Relaxed structures: Cmc21 K2Se3(110) on P63/mmc Li3P(10-10)

2 cells of K2Se3(110) on 3 of Li3P(10-10), with [001] along [0001]; the film is strained by −0.6% and −1.6% in the plane and +0.9% along its normal. The learned potential PET-MAD placed the film on the substrate, for up to three pairs of terminations. DFT then relaxed up to 6 Å on each side of the interface, with the rest of the substrate held and the rest of the film rigid, and the same atoms of each slab alone.

The interface (32 K, 126 Li, 42 P and 48 Se atoms), relaxed in r2SCAN+rVV10:
248
Lattice="0 7.5338 0 -12.6631 0 0 0 0 64" pbc="T T F"
Li -10.546 5.649 6.883
Li -6.325 5.649 6.883
Li -2.104 5.649 6.883
P -12.658 5.648 8.095
P -8.437 5.648 8.095
P -4.216 5.648 8.095
Li -12.661 0.558 8.151
Li -8.44 0.558 8.151
Li -4.219 0.558 8.151
Li -8.445 3.203 8.152
Li -4.224 3.203 8.152
Li -0.003 3.203 8.152
P -10.551 1.881 9.154
P -6.33 1.881 9.154
P -2.109 1.881 9.154
Li -10.555 4.408 9.286
Li -6.334 4.408 9.286
Li -2.113 4.408 9.286
Li -10.55 6.889 9.29
Li -6.329 6.889 9.29
Li -2.108 6.889 9.29
Li -8.441 1.877 10.462
Li -4.22 1.877 10.462
Li 0.001 1.877 10.462
Li -12.662 5.645 10.51
Li -8.441 5.645 10.51
Li -4.219 5.645 10.51
Li -10.555 0.635 11.695
Li -6.334 0.635 11.695
Li -2.113 0.635 11.695
Li -10.553 3.132 11.694
Li -6.332 3.132 11.694
Li -2.111 3.132 11.694
P -10.552 5.651 11.716
P -6.33 5.651 11.716
P -2.109 5.651 11.716
P -8.442 1.883 12.908
P -4.221 1.883 12.908
P 0 1.883 12.908
Li -8.442 4.399 12.908
Li -4.221 4.399 12.908
Li 0 4.399 12.908
Li -8.442 6.902 12.908
Li -4.221 6.902 12.908
Li 0 6.902 12.908
Li -10.553 1.883 14.126
Li -6.332 1.883 14.126
Li -2.11 1.883 14.126
Li -10.553 5.65 14.126
Li -6.332 5.65 14.126
Li -2.11 5.65 14.126
Li -8.442 0.632 15.345
Li -4.221 0.632 15.345
Li 0 0.632 15.345
Li -8.442 3.135 15.345
Li -4.221 3.135 15.345
Li 0 3.135 15.345
P -8.442 5.65 15.345
P -4.221 5.65 15.345
P 0 5.65 15.345
P -10.553 1.883 16.563
P -6.332 1.883 16.563
P -2.11 1.883 16.563
Li -10.553 4.399 16.563
Li -6.332 4.399 16.563
Li -2.11 4.399 16.563
Li -10.553 6.902 16.563
Li -6.332 6.902 16.563
Li -2.11 6.902 16.563
Li -8.442 1.883 17.782
Li -4.221 1.883 17.782
Li 0 1.883 17.782
Li -8.442 5.65 17.782
Li -4.221 5.65 17.782
Li 0 5.65 17.782
Li -10.553 0.632 19
Li -6.332 0.632 19
Li -2.11 0.632 19
Li -10.553 3.135 19
Li -6.332 3.135 19
Li -2.11 3.135 19
P -10.553 5.65 19
P -6.332 5.65 19
P -2.11 5.65 19
P -8.442 1.883 20.219
P -4.221 1.883 20.219
P 0 1.883 20.219
Li -8.442 4.399 20.219
Li -4.221 4.399 20.219
Li 0 4.399 20.219
Li -8.442 6.902 20.219
Li -4.221 6.902 20.219
Li 0 6.902 20.219
Li -10.553 1.883 21.437
Li -6.332 1.883 21.437
Li -2.11 1.883 21.437
Li -10.553 5.65 21.437
Li -6.332 5.65 21.437
Li -2.11 5.65 21.437
Li -8.442 0.632 22.656
Li -4.221 0.632 22.656
Li 0 0.632 22.656
Li -8.442 3.135 22.656
Li -4.221 3.135 22.656
Li 0 3.135 22.656
P -8.442 5.65 22.656
P -4.221 5.65 22.656
P 0 5.65 22.656
P -10.553 1.883 23.874
P -6.332 1.883 23.874
P -2.11 1.883 23.874
Li -10.553 4.399 23.874
Li -6.332 4.399 23.874
Li -2.11 4.399 23.874
Li -10.553 6.902 23.874
Li -6.332 6.902 23.874
Li -2.11 6.902 23.874
Li -8.442 1.883 25.093
Li -4.221 1.883 25.093
Li 0 1.883 25.093
Li -8.442 5.65 25.093
Li -4.221 5.65 25.093
Li 0 5.65 25.093
Li -10.553 0.632 26.311
Li -6.332 0.632 26.311
Li -2.11 0.632 26.311
Li -10.553 3.135 26.311
Li -6.332 3.135 26.311
Li -2.11 3.135 26.311
P -10.553 5.65 26.311
P -6.332 5.65 26.311
P -2.11 5.65 26.311
Li -4.291 4.34 27.422
Li -4.146 6.928 27.439
P -12.655 1.871 27.526
P -8.459 1.895 27.478
P -4.244 1.871 27.506
Li -12.579 4.383 27.533
Li -12.659 6.882 27.547
Li -8.389 4.405 27.635
Li -8.518 6.933 27.564
Li -2.119 1.955 28.641
Li -6.41 2.031 28.725
Li -1.996 5.454 28.67
Li -6.364 5.979 28.724
Li -10.508 1.963 28.755
Li -10.529 5.639 28.904
P -4.13 5.569 29.701
Li -4.42 0.58 29.939
Li -4.246 3.014 29.942
Li -12.638 3.08 29.94
Li -12.498 0.568 29.968
Li -8.421 0.792 29.975
P -0.072 5.598 30.047
P -8.35 5.79 30.095
Li -8.528 3.286 30.313
Li -6.202 4.507 30.835
Li -2.127 6.88 30.834
P -2.146 1.779 30.986
P -6.345 2.08 31.118
Li -2.167 4.246 31.121
P -10.561 1.945 31.191
Li -10.943 4.412 31.44
Li -10.317 6.976 31.381
Li -6.598 7.239 31.578
Se -4.285 5.985 32.009
Li -0.015 1.648 32.402
Li -4.381 1.276 32.54
Li -8.471 1.806 32.849
Se -2.185 2.493 33.237
K -7.599 5.122 33.544
Se -10.633 5.752 33.642
K -1.378 5.625 33.861
Se -6.358 0.553 34.041
Se -11.688 0.244 34.293
K -4.825 3.665 35.136
Se -7.953 2.687 35.477
K -11.555 3.344 35.62
Se -6.289 6.612 36.014
Se -0.109 7.144 36.323
K -3.333 0.152 36.517
K -9.411 7.486 36.498
Se -2.049 4.35 36.891
Se -8.765 4.28 37.166
Se -3.724 3.066 38.084
Se -10.218 2.866 38.434
K -6.904 1.788 38.456
K -0.751 1.885 38.671
K -11.987 5.589 39.44
K -5.656 5.589 39.44
Se -8.791 6.738 39.529
Se -2.46 6.738 39.529
Se -10.316 0.617 40.727
Se -3.985 0.617 40.727
K -9.37 3.945 41.418
K -3.039 3.945 41.418
Se -12.484 2.967 41.507
Se -6.152 2.967 41.507
K -7.758 0.177 42.646
K -1.426 0.177 42.646
Se -10.973 6.742 42.552
Se -4.641 6.742 42.552
Se -6.807 4.375 43.334
Se -0.476 4.375 43.334
Se -8.337 2.971 44.535
Se -2.006 2.971 44.535
K -11.47 1.821 44.623
K -5.138 1.821 44.623
K -10.105 5.589 45.637
K -3.774 5.589 45.637
Se -6.909 6.738 45.726
Se -0.578 6.738 45.726
Se -8.434 0.617 46.924
Se -2.103 0.617 46.924
K -7.488 3.945 47.615
K -1.157 3.945 47.615
Se -10.602 2.967 47.704
Se -4.27 2.967 47.704
Se -9.09 6.742 48.749
Se -2.759 6.742 48.749
K -12.207 0.177 48.843
K -5.875 0.177 48.843
Se -11.257 4.375 49.531
Se -4.925 4.375 49.531
Se -6.455 2.971 50.732
Se -0.124 2.971 50.732
K -9.588 1.821 50.819
K -3.256 1.821 50.819
K -8.223 5.589 51.834
K -1.891 5.589 51.834
Se -11.359 6.738 51.922
Se -5.027 6.738 51.922
Se -6.569 0.591 53.142
Se -0.237 0.591 53.142
K -11.954 3.913 53.838
K -5.623 3.913 53.838
Se -8.759 2.967 53.865
Se -2.427 2.967 53.865
K -10.264 0.059 54.987
K -3.933 0.059 54.987
Se -7.135 6.738 55.01
Se -0.804 6.738 55.01
Se -9.425 4.18 55.811
Se -3.094 4.18 55.811
K -7.389 1.943 56.921
K -1.057 1.943 56.921
Se -10.577 2.6 57.148
Se -4.246 2.6 57.148

The strained slab of Cmc21 K2Se3(110) alone (32 K and 48 Se atoms), relaxed in r2SCAN+rVV10:
80
Lattice="0 7.5338 0 -12.6631 0 0 0 0 38.4" pbc="T T F"
Se -10.976 6.41 7.234
Se -4.643 6.407 7.239
K -7.831 5.687 7.425
K -1.499 5.686 7.421
Se -12.195 0.428 8.54
Se -5.862 0.428 8.54
Se -8.098 2.944 9.343
Se -1.766 2.945 9.344
K -11.303 3.832 9.34
K -4.972 3.83 9.344
K -9.637 0.155 10.491
K -3.304 0.153 10.491
Se -6.485 6.721 10.479
Se -0.153 6.72 10.478
Se -8.691 4.363 11.181
Se -2.359 4.363 11.183
Se -10.219 2.961 12.393
Se -3.887 2.96 12.394
K -7.038 1.815 12.512
K -0.706 1.814 12.511
K -12.013 5.58 13.509
K -5.681 5.58 13.509
Se -8.817 6.729 13.598
Se -2.485 6.729 13.598
Se -10.342 0.608 14.796
Se -4.01 0.608 14.796
K -9.396 3.936 15.487
K -3.064 3.936 15.487
Se -12.509 2.958 15.576
Se -6.178 2.958 15.576
Se -10.998 6.733 16.621
Se -4.666 6.733 16.621
K -7.783 0.168 16.715
K -1.451 0.168 16.715
Se -6.833 4.365 17.403
Se -0.501 4.365 17.403
Se -8.363 2.962 18.604
Se -2.031 2.962 18.604
K -11.495 1.812 18.691
K -5.164 1.812 18.691
K -10.13 5.58 19.706
K -3.799 5.58 19.706
Se -6.935 6.729 19.795
Se -0.603 6.729 19.795
Se -8.46 0.608 20.993
Se -2.128 0.608 20.993
K -7.513 3.936 21.684
K -1.182 3.936 21.684
Se -10.627 2.958 21.773
Se -4.295 2.958 21.773
Se -9.116 6.733 22.818
Se -2.784 6.733 22.818
K -12.232 0.168 22.911
K -5.901 0.168 22.911
Se -11.282 4.365 23.6
Se -4.951 4.365 23.6
Se -6.48 2.962 24.801
Se -0.149 2.962 24.801
K -9.613 1.812 24.888
K -3.281 1.812 24.888
K -8.248 5.58 25.903
K -1.917 5.58 25.903
Se -11.384 6.729 25.991
Se -5.052 6.729 25.991
Se -6.594 0.582 27.211
Se -0.262 0.582 27.211
Se -8.784 2.958 27.934
Se -2.452 2.958 27.934
K -11.98 3.904 27.907
K -5.648 3.904 27.907
K -10.29 0.05 29.056
K -3.958 0.05 29.056
Se -7.161 6.729 29.079
Se -0.829 6.729 29.079
Se -9.451 4.171 29.88
Se -3.119 4.171 29.88
K -7.414 1.934 30.99
K -1.083 1.934 30.99
Se -10.603 2.591 31.218
Se -4.271 2.591 31.218
